Relaxed surfaces of N2H14CdC4Cl4 (P21/c)

Miller indices refer to the conventional cell with roughly a = 9.5 Å, b = 7.6 Å, c = 7.7 Å, beta = 101.6°. A slab's termination, or an adsorbate's site, needn't be the most stable one. Unless it was free, the lattice is the bulk crystal's, which may come from another functional.

A (100) slab (16 C, 4 Cd, 16 Cl, 56 H and 8 N atoms), relaxed in r2SCAN+rVV10 with the first 50 atoms held:
100
Lattice="7.3442 0 0 0 7.5383 0 0 0 32.856" pbc="T T F"
H 0.426 1.095 11.797
H 4.098 2.674 11.797
H 4.44 5.15 12.004
H 0.768 6.157 12.004
C 1.389 0.685 12.113
C 5.061 3.084 12.113
C 4.852 4.454 12.739
C 1.18 6.853 12.739
H 1.801 1.381 12.849
H 5.473 2.388 12.849
H 5.814 4.864 13.055
H 2.142 6.443 13.055
H 2.914 4.059 13.641
H 6.586 7.248 13.641
C 3.896 4.449 13.911
C 0.223 6.858 13.911
H 3.773 5.456 14.304
H 0.101 5.852 14.304
Cl 4.037 0.47 14.773
Cl 0.365 3.299 14.773
H 0.56 1.166 14.921
H 4.232 2.603 14.921
N 0.721 0.151 15.05
N 4.393 3.619 15.05
H 1.731 0.024 15.193
H 5.403 3.745 15.193
H 3.908 3.915 15.905
H 0.236 7.393 15.905
Cl 2.515 5.449 16.951
Cl 6.187 5.859 16.951
Cd 4.16 0 17.306
Cd 0.488 3.769 17.306
Cl 2.133 1.679 17.662
Cl 5.805 2.09 17.662
H 0.741 0.146 18.708
H 4.413 3.624 18.708
H 2.918 3.793 19.42
H 6.59 7.514 19.42
N 3.927 3.92 19.563
N 0.255 7.388 19.563
H 4.088 4.935 19.692
H 0.416 6.372 19.692
Cl 0.611 4.239 19.84
Cl 4.283 7.068 19.84
H 0.875 1.687 20.308
H 4.547 2.083 20.308
C 0.753 0.68 20.702
C 4.425 3.089 20.702
H 1.735 0.29 20.972
H 5.407 3.479 20.972
Cl 3.963 5.108 7.079
Cl 0.291 6.199 7.079
Cl 3.884 1.46 7.814
Cl 0.212 2.309 7.814
Cd 1.758 4.187 7.822
Cd 5.43 7.12 7.822
H 2.33 0.26 8.906
H 6.003 3.509 8.906
H 0.815 0.186 9.583
H 4.488 3.583 9.583
N 5.476 3.792 9.75
N 1.804 7.515 9.75
H 5.562 4.815 9.884
H 1.89 6.492 9.884
Cl 2.199 4.401 10.299
Cl 5.871 6.907 10.299
H 2.476 1.749 10.597
H 6.148 2.02 10.597
C 2.335 0.722 10.931
C 6.007 3.047 10.931
H 3.311 0.29 11.165
H 6.983 3.479 11.165
H 6.175 1.094 21.558
H 2.503 2.675 21.558
H 2.806 5.135 21.836
H 6.478 6.173 21.836
C 7.143 0.694 21.875
C 3.471 3.075 21.875
C 3.275 4.433 22.533
C 6.947 6.874 22.533
H 0.213 1.41 22.592
H 3.885 2.359 22.592
H 4.249 4.853 22.803
H 0.577 6.454 22.803
H 1.391 4.001 23.538
H 5.063 7.306 23.538
C 2.393 4.372 23.763
C 6.066 6.935 23.763
H 2.311 5.361 24.217
H 5.984 5.946 24.217
Cl 2.432 0.419 24.643
H 6.423 1.331 24.625
H 2.751 2.438 24.625
Cl 6.104 3.35 24.643
H 0.355 0.253 24.822
N 6.652 0.318 24.794
N 2.98 3.451 24.794
H 4.027 3.516 24.822
H 6.285 0.099 25.716
H 2.613 3.67 25.716

A (100) slab (16 C, 4 Cd, 16 Cl, 56 H and 8 N atoms), relaxed in r2SCAN+rVV10:
100
Lattice="7.3442 0 0 0 7.5383 0 0 0 33.9014" pbc="T T F"
Cl 1.007 3.929 6.595
Cl 4.751 1.597 7.307
Cd 3.039 3.207 7.5
H 7.243 3.959 8.494
H 3.548 0.173 8.623
H 5.808 4.002 9.352
N 6.828 4.101 9.428
H 2.128 7.448 9.547
N 3.175 7.386 9.525
H 3.382 6.379 9.613
Cl 3.556 4.247 9.721
H 7.033 5.101 9.689
H 0.062 2.144 9.932
Cl 0.098 7.075 9.99
H 3.943 1.653 10.234
C 0.033 3.121 10.416
C 3.809 0.646 10.625
H 1.051 3.443 10.644
H 4.799 0.22 10.806
H 5.527 2.693 11.416
H 1.976 1.117 11.634
C 6.527 3.057 11.672
H 6.027 5.165 11.721
H 2.301 6.147 11.718
C 2.946 0.665 11.867
H 6.974 2.298 12.323
C 6.417 4.393 12.394
C 2.73 6.82 12.466
H 3.44 1.321 12.59
H 0.068 4.735 12.693
H 3.692 6.398 12.773
H 4.495 4.025 13.348
H 0.787 7.197 13.352
C 5.497 4.382 13.595
C 1.769 6.81 13.632
H 5.414 5.385 14.011
H 1.65 5.8 14.021
Cl 5.609 0.392 14.425
Cl 1.961 3.244 14.411
H 2.125 1.12 14.628
H 5.83 2.502 14.552
N 6.002 3.515 14.703
N 2.256 0.102 14.775
H 7.017 3.63 14.836
H 3.257 7.485 14.948
H 5.531 3.791 15.572
H 1.741 7.368 15.622
Cl 4.082 5.4 16.582
Cl 0.383 5.735 16.625
Cd 2.091 3.699 16.948
Cd 5.742 7.468 16.954
Cl 3.75 1.631 17.319
Cl 0.105 1.966 17.276
H 2.302 0.022 18.329
H 6.091 3.599 18.28
H 4.575 3.716 18.953
N 5.576 3.871 19.126
H 0.816 7.4 19.065
N 1.83 7.285 19.198
H 5.708 4.89 19.274
H 2.002 6.271 19.349
Cl 2.223 4.161 19.477
Cl 5.872 7.013 19.49
H 2.418 1.615 19.89
H 6.182 2.031 19.881
C 2.335 0.613 20.307
C 6.064 3.041 20.27
H 7.045 3.428 20.55
H 3.337 0.256 20.553
H 4.14 2.629 21.129
H 0.42 0.966 21.208
H 4.393 5.091 21.311
C 5.102 3.051 21.435
C 1.416 0.624 21.508
H 0.859 6.067 21.579
C 4.886 4.434 22.034
H 1.805 1.395 22.181
H 5.532 2.378 22.183
C 1.305 6.826 22.23
H 5.857 4.886 22.267
H 2.305 6.463 22.486
H 3.034 3.989 23.096
C 4.023 4.415 23.276
H 6.782 7.213 23.257
C 0.455 6.89 23.485
H 3.889 5.422 23.667
Cl 0.39 3.306 23.911
H 0.426 5.913 23.969
Cl 4.276 0.478 24.18
H 0.799 1.331 24.213
H 4.45 2.61 24.289
N 4.658 3.617 24.376
H 5.705 3.678 24.355
H 2.025 0.233 24.55
N 1.005 0.332 24.473
H 4.284 3.942 25.278
H 0.59 0.19 25.408
Cd 4.794 6.976 26.401
Cl 3.082 5.366 26.595
Cl 6.825 0.159 27.306
